Relaxed structures from a DFT study of Ni(Me-amd)2 adsorbed on Ni/Si-terminated NiSi(111)

They can include metastable forms and reference structures, such as a clean host or a free molecule. Learned potentials proposed many of the starting structures, and made any amorphous part.

A slab (C8H18N4Ni57Si64), relaxed in rev-vdW-DF2 with the first 68 atoms held:
151
Lattice="12.7812 0 0 -2.3901 12.0786 0 0 0 25" pbc="T T F"
Si 12.391 1.375 6
Si 5.402 4.395 6
Si 11.195 7.415 6
Si 4.207 10.434 6
Ni 7.761 0.351 6.214
Ni 0.773 3.371 6.214
Ni 6.566 6.391 6.214
Ni -0.422 9.41 6.214
Si 2.795 2.331 6.349
Si 8.588 5.351 6.349
Si 1.6 8.37 6.349
Si 7.393 11.39 6.349
Si 8.068 2.721 6.425
Si 1.08 5.741 6.425
Si 6.873 8.76 6.425
Si -0.115 11.78 6.425
Ni 10.09 1.681 6.56
Ni 3.102 4.701 6.56
Ni 8.895 7.721 6.56
Ni 1.907 10.74 6.56
Si 5.46 0.657 6.774
Si 11.253 3.677 6.774
Si 4.265 6.697 6.774
Si 10.058 9.716 6.774
Ni 4.741 2.824 7.511
Ni 10.534 5.844 7.511
Ni 3.546 8.863 7.511
Ni 9.339 11.883 7.511
Ni 1.213 1.257 7.78
Ni 7.007 4.277 7.78
Ni 0.018 7.296 7.78
Ni 5.811 10.316 7.78
Si 7.483 0.404 8.517
Si 0.494 3.424 8.517
Si 6.288 6.443 8.517
Si -0.701 9.463 8.517
Ni 8.646 2.4 8.731
Ni 1.658 5.42 8.731
Ni 7.451 8.439 8.731
Ni 0.463 11.459 8.731
Si 10.668 1.36 8.866
Si 3.16 1.75 8.942
Si 3.68 4.379 8.866
Si 8.953 4.77 8.942
Si 9.473 7.399 8.866
Si 1.965 7.789 8.942
Si 2.485 10.419 8.866
Si 7.758 10.809 8.942
Ni 5.182 0.71 9.077
Ni 10.975 3.73 9.077
Ni 3.987 6.749 9.077
Ni 9.78 9.769 9.077
Si 6.345 2.706 9.291
Si -0.643 5.725 9.291
Si 5.15 8.745 9.291
Si -1.838 11.765 9.291
Ni -0.167 1.853 10.028
Ni 5.627 4.873 10.028
Ni -1.362 7.892 10.028
Ni 4.432 10.912 10.028
Ni 9.087 0.286 10.296
Ni 2.099 3.305 10.296
Ni 7.892 6.325 10.296
Ni 0.903 9.345 10.296
Si 8.368 2.453 11.033
Si 1.38 5.472 11.033
Si 7.173 8.492 11.033
Si 0.185 11.512 11.033
Ni 9.53 4.439 11.192
Ni 8.344 10.479 11.201
Ni 3.729 1.428 11.267
Ni 2.527 7.489 11.28
Si 5.765 0.41 11.396
Si 11.523 3.368 11.411
Si 4.524 6.388 11.416
Si 10.357 9.421 11.422
Si 2.853 9.846 11.433
Si 11.021 0.762 11.5
Si 4.04 3.766 11.541
Si 9.826 6.807 11.478
Ni 6.076 2.748 11.604
Ni -0.938 5.756 11.572
Ni 4.872 8.773 11.582
Ni -2.125 11.796 11.572
Si 7.247 4.74 11.744
Si 1.423 1.726 11.779
Si 0.235 7.759 11.764
Si 6.065 10.782 11.768
Ni 0.675 3.912 12.532
Ni 6.477 6.905 12.503
Ni -0.508 9.962 12.617
Ni 7.664 0.929 12.653
Ni 8.736 8.353 12.829
Ni 1.748 11.358 12.829
Ni 9.918 2.32 12.852
Ni 2.937 5.334 12.868
Si 3.342 1.377 13.627
Si 9.204 4.396 13.562
Ni 3.315 9.415 13.632
Si 8.074 10.426 13.596
Ni 11.513 0.471 13.737
Ni 10.27 6.498 13.716
Si 2.135 7.378 13.667
Ni 4.516 3.459 13.828
Si 3.776 11.697 13.824
Ni 6.812 4.592 13.887
Si -0.592 5.359 13.942
Ni -0.189 7.64 13.927
Si -1.688 11.477 13.935
Ni 1.014 1.667 13.963
Si 11.852 2.865 14.011
Si 4.902 5.83 14.031
Si 5.251 8.309 13.956
Si 10.655 8.877 14.004
Ni 5.72 10.569 13.95
Si 2.258 3.572 14.245
Si 8.037 6.526 14.225
Si 9.303 0.466 14.255
Si 1.117 9.644 14.274
Si 6.417 2.272 14.352
Ni 4.8 0.626 15.196
N 7.224 2.201 16.026
N 0.793 9.912 16.032
H 7.587 4.255 16.19
H 9.071 3.273 16.263
N 3.297 0.156 16.404
H 1.467 7.978 16.497
N 6.154 0.231 16.552
C 8.008 3.311 16.567
C 0.356 11.075 16.645
C 7.148 1.065 16.769
H 1.816 1.639 16.79
H -0.268 8.196 16.811
C 0.715 8.694 16.86
H 2.868 10.466 16.942
H 3.5 2.156 16.985
H 4.636 10.422 17.017
C 2.811 1.317 17.149
C 3.748 11.032 17.26
H -1.305 10.003 17.526
H -1.484 11.77 17.503
C -0.768 10.949 17.649
H 9.09 1.379 17.669
H 7.944 3.331 17.665
C 8.186 0.78 17.823
H 6.079 11.799 17.789
H 0.955 8.93 17.909
H 2.756 1.114 18.232
H 3.704 11.179 18.353
H -0.401 11.012 18.687
H 7.793 0.987 18.832

A slab (C8H18N4Ni57Si64), relaxed in rev-vdW-DF2 with the first 68 atoms held:
151
Lattice="12.7812 0 0 -2.3901 12.0786 0 0 0 25" pbc="T T F"
Si 12.391 1.375 6
Si 5.402 4.395 6
Si 11.195 7.415 6
Si 4.207 10.434 6
Ni 7.761 0.351 6.214
Ni 0.773 3.371 6.214
Ni 6.566 6.391 6.214
Ni -0.422 9.41 6.214
Si 2.795 2.331 6.349
Si 8.588 5.351 6.349
Si 1.6 8.37 6.349
Si 7.393 11.39 6.349
Si 8.068 2.721 6.425
Si 1.08 5.741 6.425
Si 6.873 8.76 6.425
Si -0.115 11.78 6.425
Ni 10.09 1.681 6.56
Ni 3.102 4.701 6.56
Ni 8.895 7.721 6.56
Ni 1.907 10.74 6.56
Si 5.46 0.657 6.774
Si 11.253 3.677 6.774
Si 4.265 6.697 6.774
Si 10.058 9.716 6.774
Ni 4.741 2.824 7.511
Ni 10.534 5.844 7.511
Ni 3.546 8.863 7.511
Ni 9.339 11.883 7.511
Ni 1.213 1.257 7.78
Ni 7.007 4.277 7.78
Ni 0.018 7.296 7.78
Ni 5.811 10.316 7.78
Si 7.483 0.404 8.517
Si 0.494 3.424 8.517
Si 6.288 6.443 8.517
Si -0.701 9.463 8.517
Ni 8.646 2.4 8.731
Ni 1.658 5.42 8.731
Ni 7.451 8.439 8.731
Ni 0.463 11.459 8.731
Si 10.668 1.36 8.866
Si 3.16 1.75 8.942
Si 3.68 4.379 8.866
Si 8.953 4.77 8.942
Si 9.473 7.399 8.866
Si 1.965 7.789 8.942
Si 2.485 10.419 8.866
Si 7.758 10.809 8.942
Ni 5.182 0.71 9.077
Ni 10.975 3.73 9.077
Ni 3.987 6.749 9.077
Ni 9.78 9.769 9.077
Si 6.345 2.706 9.291
Si -0.643 5.725 9.291
Si 5.15 8.745 9.291
Si -1.838 11.765 9.291
Ni -0.167 1.853 10.028
Ni 5.627 4.873 10.028
Ni -1.362 7.892 10.028
Ni 4.432 10.912 10.028
Ni 9.087 0.286 10.296
Ni 2.099 3.305 10.296
Ni 7.892 6.325 10.296
Ni 0.903 9.345 10.296
Si 8.368 2.453 11.033
Si 1.38 5.472 11.033
Si 7.173 8.492 11.033
Si 0.185 11.512 11.033
Ni 9.517 4.436 11.211
Ni 3.719 1.439 11.277
Ni 2.523 7.488 11.284
Ni 8.342 10.507 11.258
Si 5.729 0.391 11.374
Si 11.534 3.385 11.402
Si 4.526 6.388 11.428
Si 10.343 9.419 11.433
Si 2.854 9.832 11.422
Si 11.027 0.786 11.484
Si 4.03 3.786 11.529
Si 9.813 6.813 11.496
Ni 6.056 2.744 11.593
Ni -0.946 5.761 11.57
Ni 4.868 8.768 11.584
Ni -2.13 11.807 11.597
Si 6.075 10.749 11.733
Si 1.425 1.729 11.786
Si 7.231 4.746 11.782
Si 0.231 7.76 11.777
Ni 7.673 0.869 12.542
Ni 0.69 3.911 12.531
Ni 6.486 6.905 12.525
Ni -0.518 9.957 12.597
Ni 9.931 2.346 12.829
Ni 1.734 11.351 12.79
Ni 2.929 5.338 12.885
Ni 8.73 8.376 12.864
Si 9.199 4.405 13.592
Ni 3.295 9.412 13.634
Si 3.405 1.315 13.698
Ni 10.283 6.504 13.729
Si 2.126 7.387 13.681
Si 8.003 10.458 13.67
Ni 11.424 0.485 13.76
Ni 4.518 3.428 13.779
Si 3.753 11.679 13.795
Si -0.56 5.378 13.933
Ni 5.689 10.567 13.902
Ni 1.032 1.602 13.978
Si 6.498 2.324 13.964
Si 11.889 2.852 13.99
Ni 6.848 4.607 13.97
Si 4.905 5.811 14.028
Ni -0.176 7.673 13.956
Si 5.224 8.304 13.962
Si 10.666 8.886 14.027
Si -1.804 11.424 13.962
Si 2.261 3.522 14.228
Si 9.153 0.626 14.261
Si 8.057 6.553 14.261
Si 1.1 9.711 14.284
Ni 5.149 0.893 15.253
N 8.584 1.246 15.883
H 9.409 3.174 15.947
N 0.8 10.145 16.023
N 3.593 0.376 16.425
N 6.607 0.122 16.517
H 1.191 8.146 16.54
C 9.418 2.258 16.557
C 0.499 11.365 16.616
C 7.866 0.413 16.734
H 10.469 1.944 16.685
H 2.918 10.569 16.729
H -0.492 8.616 16.849
H 2.262 1.994 16.852
C 0.552 8.971 16.887
H 3.989 2.338 17.052
C 3.22 1.566 17.198
C 3.663 11.102 17.326
H 1.123 0.21 17.41
H -1.319 10.514 17.429
H 8.985 2.51 17.536
H 4.427 10.376 17.63
H 6.498 10.834 17.61
C -0.669 11.382 17.579
H 0.826 9.197 17.93
C 6.249 11.875 17.879
H 9.585 0.323 18.036
H 3.169 11.505 18.227
H 3.148 1.344 18.276
H -0.338 11.395 18.631
H 5.685 11.855 18.821

A slab (C8H18N4Ni57Si64), relaxed in rev-vdW-DF2 with the first 68 atoms held:
151
Lattice="12.7812 0 0 -2.3901 12.0786 0 0 0 25" pbc="T T F"
Si 12.391 1.375 6
Si 5.402 4.395 6
Si 11.195 7.415 6
Si 4.207 10.434 6
Ni 7.761 0.351 6.214
Ni 0.773 3.371 6.214
Ni 6.566 6.391 6.214
Ni -0.422 9.41 6.214
Si 2.795 2.331 6.349
Si 8.588 5.351 6.349
Si 1.6 8.37 6.349
Si 7.393 11.39 6.349
Si 8.068 2.721 6.425
Si 1.08 5.741 6.425
Si 6.873 8.76 6.425
Si -0.115 11.78 6.425
Ni 10.09 1.681 6.56
Ni 3.102 4.701 6.56
Ni 8.895 7.721 6.56
Ni 1.907 10.74 6.56
Si 5.46 0.657 6.774
Si 11.253 3.677 6.774
Si 4.265 6.697 6.774
Si 10.058 9.716 6.774
Ni 4.741 2.824 7.511
Ni 10.534 5.844 7.511
Ni 3.546 8.863 7.511
Ni 9.339 11.883 7.511
Ni 1.213 1.257 7.78
Ni 7.007 4.277 7.78
Ni 0.018 7.296 7.78
Ni 5.811 10.316 7.78
Si 7.483 0.404 8.517
Si 0.494 3.424 8.517
Si 6.288 6.443 8.517
Si -0.701 9.463 8.517
Ni 8.646 2.4 8.731
Ni 1.658 5.42 8.731
Ni 7.451 8.439 8.731
Ni 0.463 11.459 8.731
Si 10.668 1.36 8.866
Si 3.16 1.75 8.942
Si 3.68 4.379 8.866
Si 8.953 4.77 8.942
Si 9.473 7.399 8.866
Si 1.965 7.789 8.942
Si 2.485 10.419 8.866
Si 7.758 10.809 8.942
Ni 5.182 0.71 9.077
Ni 10.975 3.73 9.077
Ni 3.987 6.749 9.077
Ni 9.78 9.769 9.077
Si 6.345 2.706 9.291
Si -0.643 5.725 9.291
Si 5.15 8.745 9.291
Si -1.838 11.765 9.291
Ni -0.167 1.853 10.028
Ni 5.627 4.873 10.028
Ni -1.362 7.892 10.028
Ni 4.432 10.912 10.028
Ni 9.087 0.286 10.296
Ni 2.099 3.305 10.296
Ni 7.892 6.325 10.296
Ni 0.903 9.345 10.296
Si 8.368 2.453 11.033
Si 1.38 5.472 11.033
Si 7.173 8.492 11.033
Si 0.185 11.512 11.033
Ni 3.735 1.419 11.226
Ni 2.543 7.461 11.224
Ni 9.511 4.458 11.274
Ni 8.312 10.508 11.277
Si 5.768 0.367 11.43
Si 11.524 3.378 11.439
Si 4.568 6.405 11.424
Si 9.847 6.807 11.417
Si 10.335 9.447 11.392
Si 11.029 0.785 11.479
Si 4.032 3.788 11.492
Si 2.834 9.835 11.482
Ni 6.054 2.732 11.566
Ni -0.927 5.758 11.58
Ni 4.861 8.783 11.577
Ni -2.115 11.807 11.573
Si 1.444 1.736 11.782
Si 7.221 4.741 11.802
Si 0.259 7.759 11.782
Si 6.009 10.793 11.757
Ni -0.503 9.939 12.54
Ni 0.692 3.916 12.55
Ni 6.49 6.955 12.624
Ni 7.681 0.918 12.686
Ni 8.732 8.335 12.739
Ni 2.938 5.354 12.847
Ni 1.73 11.386 12.843
Ni 9.938 2.321 12.895
Si 3.447 1.395 13.622
Si 2.186 7.409 13.614
Ni 11.54 0.364 13.665
Ni 4.531 3.506 13.731
Si 9.166 4.416 13.681
Ni 10.294 6.486 13.652
Ni 3.28 9.514 13.71
Si 7.919 10.315 13.66
Si 6.521 2.487 13.91
Si 5.202 8.401 13.94
Si 10.647 8.827 13.943
Ni 5.605 10.657 13.929
Si -1.584 11.463 13.896
Ni 1.078 1.652 13.969
Si 11.891 2.816 14.03
Ni 6.86 4.746 14.008
Si -0.559 5.367 13.956
Si 4.873 5.869 13.994
Ni -0.165 7.651 13.966
Si 3.654 11.867 13.98
Si 9.354 0.476 14.279
Si 2.299 3.561 14.257
Si 8.124 6.758 14.323
Si 1.069 9.574 14.285
Ni 9.576 10.385 15.258
N 7.982 7.355 16.033
N 9.351 0.659 16.076
H 7.263 0.591 16.255
H 5.92 7.087 16.345
N 9.815 8.788 16.505
N 9.134 11.95 16.545
C 8.115 1.087 16.743
H 7.95 2.178 16.68
C 10.513 0.667 16.814
C 6.865 6.832 16.845
C 9.107 7.713 16.765
H -1.072 9.675 16.772
H -1.602 11.596 16.893
H 6.888 5.736 16.975
H 0.321 1.195 17.12
C -0.016 0.155 17.274
H -1.127 7.991 17.273
C -1.707 8.926 17.258
H 10.473 6.264 17.512
H 11.482 2.353 17.697
H 8.111 0.776 17.797
H 6.858 7.321 17.83
C 10.627 1.695 17.917
C 9.545 6.757 17.852
H 9.736 2.323 17.991
H 8.801 5.975 18.023
H 10.874 9.245 18.294
H 10.267 12.046 18.357
H 9.769 7.256 18.805
H 10.819 1.233 18.898

A slab (C8H18N4Ni57Si64), relaxed in rev-vdW-DF2 with the first 68 atoms held:
151
Lattice="12.7812 0 0 -2.3901 12.0786 0 0 0 25" pbc="T T F"
Si 12.391 1.375 6
Si 5.402 4.395 6
Si 11.195 7.415 6
Si 4.207 10.434 6
Ni 7.761 0.351 6.214
Ni 0.773 3.371 6.214
Ni 6.566 6.391 6.214
Ni -0.422 9.41 6.214
Si 2.795 2.331 6.349
Si 8.588 5.351 6.349
Si 1.6 8.37 6.349
Si 7.393 11.39 6.349
Si 8.068 2.721 6.425
Si 1.08 5.741 6.425
Si 6.873 8.76 6.425
Si -0.115 11.78 6.425
Ni 10.09 1.681 6.56
Ni 3.102 4.701 6.56
Ni 8.895 7.721 6.56
Ni 1.907 10.74 6.56
Si 5.46 0.657 6.774
Si 11.253 3.677 6.774
Si 4.265 6.697 6.774
Si 10.058 9.716 6.774
Ni 4.741 2.824 7.511
Ni 10.534 5.844 7.511
Ni 3.546 8.863 7.511
Ni 9.339 11.883 7.511
Ni 1.213 1.257 7.78
Ni 7.007 4.277 7.78
Ni 0.018 7.296 7.78
Ni 5.811 10.316 7.78
Si 7.483 0.404 8.517
Si 0.494 3.424 8.517
Si 6.288 6.443 8.517
Si -0.701 9.463 8.517
Ni 8.646 2.4 8.731
Ni 1.658 5.42 8.731
Ni 7.451 8.439 8.731
Ni 0.463 11.459 8.731
Si 10.668 1.36 8.866
Si 3.16 1.75 8.942
Si 3.68 4.379 8.866
Si 8.953 4.77 8.942
Si 9.473 7.399 8.866
Si 1.965 7.789 8.942
Si 2.485 10.419 8.866
Si 7.758 10.809 8.942
Ni 5.182 0.71 9.077
Ni 10.975 3.73 9.077
Ni 3.987 6.749 9.077
Ni 9.78 9.769 9.077
Si 6.345 2.706 9.291
Si -0.643 5.725 9.291
Si 5.15 8.745 9.291
Si -1.838 11.765 9.291
Ni -0.167 1.853 10.028
Ni 5.627 4.873 10.028
Ni -1.362 7.892 10.028
Ni 4.432 10.912 10.028
Ni 9.087 0.286 10.296
Ni 2.099 3.305 10.296
Ni 7.892 6.325 10.296
Ni 0.903 9.345 10.296
Si 8.368 2.453 11.033
Si 1.38 5.472 11.033
Si 7.173 8.492 11.033
Si 0.185 11.512 11.033
Ni 3.742 1.418 11.197
Ni 9.523 4.434 11.219
Ni 2.535 7.465 11.211
Ni 8.327 10.501 11.264
Si 5.759 0.363 11.432
Si 11.531 3.377 11.414
Si 4.543 6.4 11.409
Si 10.357 9.456 11.418
Si 11.054 0.761 11.49
Si 4.033 3.783 11.495
Si 9.829 6.808 11.471
Si 2.832 9.833 11.496
Ni 6.065 2.737 11.583
Ni -0.93 5.758 11.574
Ni 4.855 8.781 11.576
Ni -2.095 11.8 11.572
Si 6.008 10.783 11.726
Si 1.448 1.728 11.754
Si 7.238 4.742 11.793
Si 0.248 7.775 11.785
Ni 0.686 3.915 12.54
Ni 6.486 6.918 12.534
Ni 7.682 0.909 12.631
Ni -0.538 10.019 12.68
Ni 2.948 5.354 12.846
Ni 8.715 8.329 12.839
Ni 9.953 2.3 12.861
Ni 1.74 11.396 12.852
Si 3.439 1.41 13.563
Si 9.208 4.368 13.607
Si 2.208 7.401 13.605
Si 7.903 10.407 13.584
Ni 11.603 0.411 13.72
Ni 4.507 3.511 13.735
Ni 10.308 6.47 13.696
Ni 3.32 9.51 13.728
Ni 1.066 1.638 13.915
Si -0.526 5.37 13.948
Si 5.271 8.387 13.937
Si 10.669 8.816 13.928
Ni 5.595 10.661 13.883
Si 6.415 2.364 13.97
Si 11.897 2.805 14.008
Ni 6.843 4.632 13.986
Si 4.904 5.872 14.012
Ni -0.143 7.653 13.971
Si 3.674 11.899 14.018
Si 9.372 0.496 14.228
Si 1.122 9.559 14.245
Si 2.279 3.55 14.255
Si 8.088 6.529 14.253
Si -1.607 11.453 14.377
Ni 9.383 10.155 15.22
N 9.387 0.597 16.03
H 9.384 2.686 15.969
N -0.822 11.284 16.067
H 2.181 1.199 16.23
H 3.535 0.041 16.295
N 7.749 10.48 16.442
H 7.725 8.384 16.477
C 2.487 0.212 16.604
C 9.058 1.887 16.649
N 10.655 9.454 16.576
H 7.976 2.018 16.818
H 9.655 7.623 16.791
C -1.038 10.161 16.804
C 7.05 11.538 16.801
H -1.388 7.509 17.061
C 7.423 9.222 17.121
C 10.512 8.152 17.224
H 6.343 9.109 17.299
H 9.599 2.015 17.598
H 2.432 0.239 17.702
H 0.927 10.241 17.708
H 0.128 8.661 17.796
C -0.038 9.744 17.849
H 5.24 10.987 17.791
C 6.187 11.498 18.039
H 7.955 9.125 18.083
H 10.344 8.26 18.311
H 8.321 0.421 18.395
H -0.41 9.972 18.863
H 6.665 10.942 18.855
